Relaxed crystal structures

TiVO4(NO3) (P63mc), relaxed in r2SCAN+rVV10:
{"group": "P6_3mc", "cell": {"a": 5.645, "c": 10.37}, "sites": [["Ti", "2b", "1/3", "2/3", 0], ["V", "2b", "1/3", "2/3", 0.3582], ["N", "2a", 0, 0, 0.0848], ["O", "2b", "1/3", "2/3", 0.2007], ["O", "6c", 0.1266, 0.8734, 0.0903], ["O", "6c", 0.4968, 0.5032, 0.9079]]}

TiVO4(NO3) (Pmmn), relaxed in r2SCAN+rVV10:
{"group": "Pmmn", "origin": 2, "cell": {"a": 5.712, "b": 6.618, "c": 7.382}, "sites": [["Ti", "2a", 0.25, 0.25, 0.1991], ["V", "2b", 0.25, 0.75, 0.0897], ["N", "2a", 0.25, 0.25, 0.5413], ["O", "2a", 0.25, 0.25, 0.7041], ["O", "4f", 0.4377, 0.25, 0.446], ["O", "4f", 0.5096, 0.25, 0.0513], ["O", "4e", 0.25, 0.5404, 0.2192]]}

TiVO4(NO3) (P21/m), relaxed in r2SCAN+rVV10:
{"group": "P2_1/m", "cell": {"a": 9.988, "b": 3.653, "c": 7.444, "beta": 79.33}, "sites": [["Ti", "2e", 0.1086, 0.25, 0.0545], ["V", "2e", 0.4353, 0.25, 0.8771], ["N", "2e", 0.1614, 0.25, 0.3767], ["O", "2e", 0.943, 0.25, 0.9346], ["O", "2e", 0.2558, 0.25, 0.877], ["O", "2e", 0.5107, 0.25, 0.6742], ["O", "2e", 0.562, 0.25, 0.0474], ["O", "2e", 0.0399, 0.25, 0.3454], ["O", "2e", 0.2511, 0.25, 0.2242], ["O", "2e", 0.1919, 0.25, 0.5233]]}

TiVO4(NO3) (Imm2), relaxed in r2SCAN+rVV10:
{"group": "Imm2", "cell": {"a": 5.542, "b": 6.526, "c": 7.234}, "sites": [["Ti", "2a", 0, 0, 0], ["V", "2b", 0, 0.5, 0.1893], ["N", "2a", 0, 0, 0.3523], ["O", "2a", 0, 0, 0.5193], ["O", "4c", 0.194, 0, 0.2571], ["O", "4c", 0.2603, 0, 0.8433], ["O", "4d", 0, 0.2897, 0.0535]]}

TiVO4(NO3) (Pna21), relaxed in r2SCAN+rVV10:
{"group": "Pna2_1", "cell": {"a": 13.168, "b": 6.651, "c": 11.217}, "sites": [["Ti", "4a", 0.3748, 0.4905, 0], ["Ti", "4a", 0.2465, 0.2146, 0.2678], ["V", "4a", 0.4954, 0.3375, 0.253], ["V", "4a", 0.1895, 0.4913, 0.5058], ["O", "4a", 0.4793, 0.4745, 0.1308], ["O", "4a", 0.5042, 0.5028, 0.3807], ["O", "4a", 0.3918, 0.188, 0.2662], ["O", "4a", 0.6035, 0.2028, 0.2463], ["O", "4a", 0.1183, 0.28, 0.5283], ["O", "4a", 0.1183, 0.7068, 0.4842], ["O", "4a", 0.2613, 0.5456, 0.6281], ["O", "4a", 0.2632, 0.4343, 0.3862], ["O", "4a", 0.2353, 0.9666, 0.6273], ["O", "4a", 0.2143, 0.0302, 0.3768], ["N", "4a", 0.4229, 0.7175, 0.38], ["O", "4a", 0.4126, 0.7727, 0.2829], ["O", "4a", 0.3998, 0.7515, 0.4773], ["N", "4a", 0.1845, 0.612, 0.1337], ["O", "4a", 0.1366, 0.6371, 0.0438], ["O", "4a", 0.1743, 0.6912, 0.2286]]}

TiVO4(NO3) (Pcca), relaxed in r2SCAN+rVV10:
{"group": "Pcca", "cell": {"a": 8.844, "b": 6.888, "c": 8.882}, "sites": [["Ti", "4c", 0, 0.2177, 0.25], ["V", "4d", 0.25, 0, 0.515], ["N", "4c", 0, 0.5821, 0.25], ["O", "4c", 0, 0.7554, 0.25], ["O", "8f", 0.3277, 0.1789, 0.6249], ["O", "8f", 0.1131, 0.0993, 0.4065], ["O", "8f", 0.0755, 0.478, 0.3436]]}

TiVO4(NO3) (P21/c), relaxed in r2SCAN+rVV10:
{"group": "P2_1/n", "cell": {"a": 5.651, "b": 10.124, "c": 9.135, "beta": 91.99}, "sites": [["Ti", "4e", 0.3949, 0.3037, 0.3045], ["V", "4e", 0.8772, 0.1289, 0.1839], ["O", "4e", 0.1242, 0.1914, 0.2666], ["O", "4e", 0.8551, 0.1855, 0.0066], ["O", "4e", 0.6303, 0.1858, 0.2755], ["O", "4e", 0.8986, 0.9627, 0.1815], ["O", "4e", 0.1647, 0.446, 0.2089], ["O", "4e", 0.3936, 0.3325, 0.0758], ["N", "4e", 0.2587, 0.4341, 0.0835], ["O", "4e", 0.2305, 0.5114, 0.9857]]}

TiVO4(NO3) (P21/m), relaxed in r2SCAN+rVV10:
{"group": "P2_1/m", "cell": {"a": 6.532, "b": 6.595, "c": 6.204, "beta": 81.75}, "sites": [["Ti", "2e", 0.2125, 0.25, 0.1829], ["V", "2e", 0.7513, 0.25, -0.0014], ["O", "2e", 0.5006, 0.25, 0.13], ["O", "2e", 0.9094, 0.25, 0.1915], ["O", "4f", 0.2085, 0.5357, 0.1559], ["O", "2e", 0.1756, 0.25, 0.5023], ["O", "2e", 0.1869, 0.25, 0.8417], ["N", "2e", 0.2907, 0.25, 0.6552], ["O", "2e", 0.4767, 0.25, 0.6188]]}

TiVO4(NO3) (P21/m), relaxed in r2SCAN+rVV10:
{"group": "P2_1/m", "cell": {"a": 5.16, "b": 6.603, "c": 8.157, "beta": 67.14}, "sites": [["Ti", "2e", 0.6622, 0.25, 0.1998], ["V", "2e", 0.3597, 0.25, 0.8834], ["O", "2e", 0.0332, 0.25, 0.0554], ["O", "2e", 0.5804, 0.25, 0.9923], ["O", "4f", 0.6121, 0.5346, 0.2361], ["O", "2e", 0.7528, 0.25, 0.4261], ["O", "2e", 0.2079, 0.25, 0.3311], ["N", "2e", -0.0251, 0.25, 0.46], ["O", "2e", 0.9526, 0.25, 0.6142]]}

TiVO4(NO3) (Pbca), relaxed in r2SCAN+rVV10:
{"group": "Pbca", "cell": {"a": 11.411, "b": 9.338, "c": 10.305}, "sites": [["Ti", "8c", 0.1402, 0.1324, 0.1531], ["V", "8c", 0.1274, 0.4616, 0.3277], ["O", "8c", 0.127, 0.289, 0.2823], ["O", "8c", -0.0077, 0.5359, 0.2939], ["O", "8c", 0.2324, 0.5517, 0.2361], ["O", "8c", 0.148, 0.468, 0.4902], ["O", "8c", 0.0284, 0.2781, 0.0475], ["O", "8c", 0.2156, 0.2963, 0.0461], ["N", "8c", 0.1165, 0.3526, 0.0116], ["O", "8c", 0.1098, 0.4631, 0.9538]]}

TiVO4(NO3) (Pbca), relaxed in r2SCAN+rVV10:
{"group": "Pbca", "cell": {"a": 8.876, "b": 9.119, "c": 12.969}, "sites": [["Ti", "8c", 0.0757, 0.2187, 0.1313], ["V", "8c", 0.0451, 0.6652, 0.6277], ["N", "8c", 0.1123, 0.571, 0.8931], ["O", "8c", 0.0308, 0.051, 0.6049], ["O", "8c", 0.0425, 0.19, 0.9859], ["O", "8c", 0.0547, 0.2416, 0.7751], ["O", "8c", 0.0651, 0.0179, 0.1552], ["O", "8c", 0.1491, 0.7047, 0.8745], ["O", "8c", 0.2031, 0.0243, 0.4067], ["O", "8c", 0.2223, 0.7424, 0.6221]]}
